Relaxed structures: Fm-3m BaS(100) on Fm-3m ScN(100)

1 cell of BaS(100) on 2 of ScN(100), with [01-1] along [001]; the film is strained by −0.3% and −0.3% in the plane and +0.4% along its normal. The learned potential PET-MAD placed the film on the substrate, for up to three pairs of terminations. DFT then relaxed up to 6 Å on each side of the interface, with the rest of the substrate held and the rest of the film rigid, and the same atoms of each slab alone.

The interface (6 Ba, 20 N, 6 S and 20 Sc atoms), relaxed in r2SCAN+rVV10:
52
Lattice="3.1844 3.1844 0 -3.1844 3.1844 0 0 0 53.76" pbc="T T F"
N 0 3.183 7.378
Sc -1.592 4.775 7.405
Sc 1.592 4.775 7.405
N 0 6.367 7.378
N 1.591 1.591 9.562
Sc -3.182 3.185 9.578
Sc 0.003 3.185 9.578
N 1.591 4.775 9.562
N 0 0 11.798
Sc -1.592 1.592 11.798
Sc 1.592 1.592 11.798
N 0 3.184 11.798
Sc 0 0 14.049
N -1.592 1.592 14.049
N 1.592 1.592 14.049
Sc 0 3.184 14.049
N 0 0 16.301
Sc -1.592 1.592 16.301
Sc 1.592 1.592 16.301
N 0 3.184 16.301
Sc 0 0 18.553
N -1.592 1.592 18.553
N 1.592 1.592 18.553
Sc 0 3.184 18.553
N 0 0 20.804
Sc -1.592 1.592 20.804
Sc 1.592 1.592 20.804
N 0 3.184 20.804
N -1.592 1.592 23.042
N 1.592 1.592 23.042
Sc 0 3.184 23.025
Sc 0 0 23.057
Sc -1.592 1.591 25.286
N -3.183 3.183 25.281
N 0.001 3.184 25.284
Sc -1.592 4.776 25.286
Sc 0 3.183 27.359
N -1.59 1.59 27.501
N 1.592 1.592 27.501
Sc 0.001 6.367 27.639
Ba 0.022 3.158 30.54
S 0.017 6.348 30.553
S 0.022 3.157 33.664
Ba 0.022 6.341 33.67
Ba 0.023 3.156 36.872
S 0.023 6.34 36.872
S 0.023 3.156 40.078
Ba 0.023 6.34 40.078
Ba 0.027 3.158 43.288
S 0.025 6.343 43.296
S 0.027 3.155 46.425
Ba 0.026 6.337 46.431

The strained slab of Fm-3m BaS(100) alone (6 Ba and 6 S atoms), relaxed in r2SCAN+rVV10:
12
Lattice="3.1844 3.1844 0 -3.1844 3.1844 0 0 0 30.24" pbc="T T F"
Ba 0.03 3.141 7.162
S 0.031 6.332 7.169
S 0.026 3.15 10.3
Ba 0.026 6.331 10.304
Ba 0.027 3.149 13.519
S 0.027 6.333 13.519
S 0.027 3.149 16.724
Ba 0.027 6.333 16.724
Ba 0.031 3.151 19.935
S 0.029 6.336 19.943
S 0.031 3.148 23.072
Ba 0.031 6.33 23.078
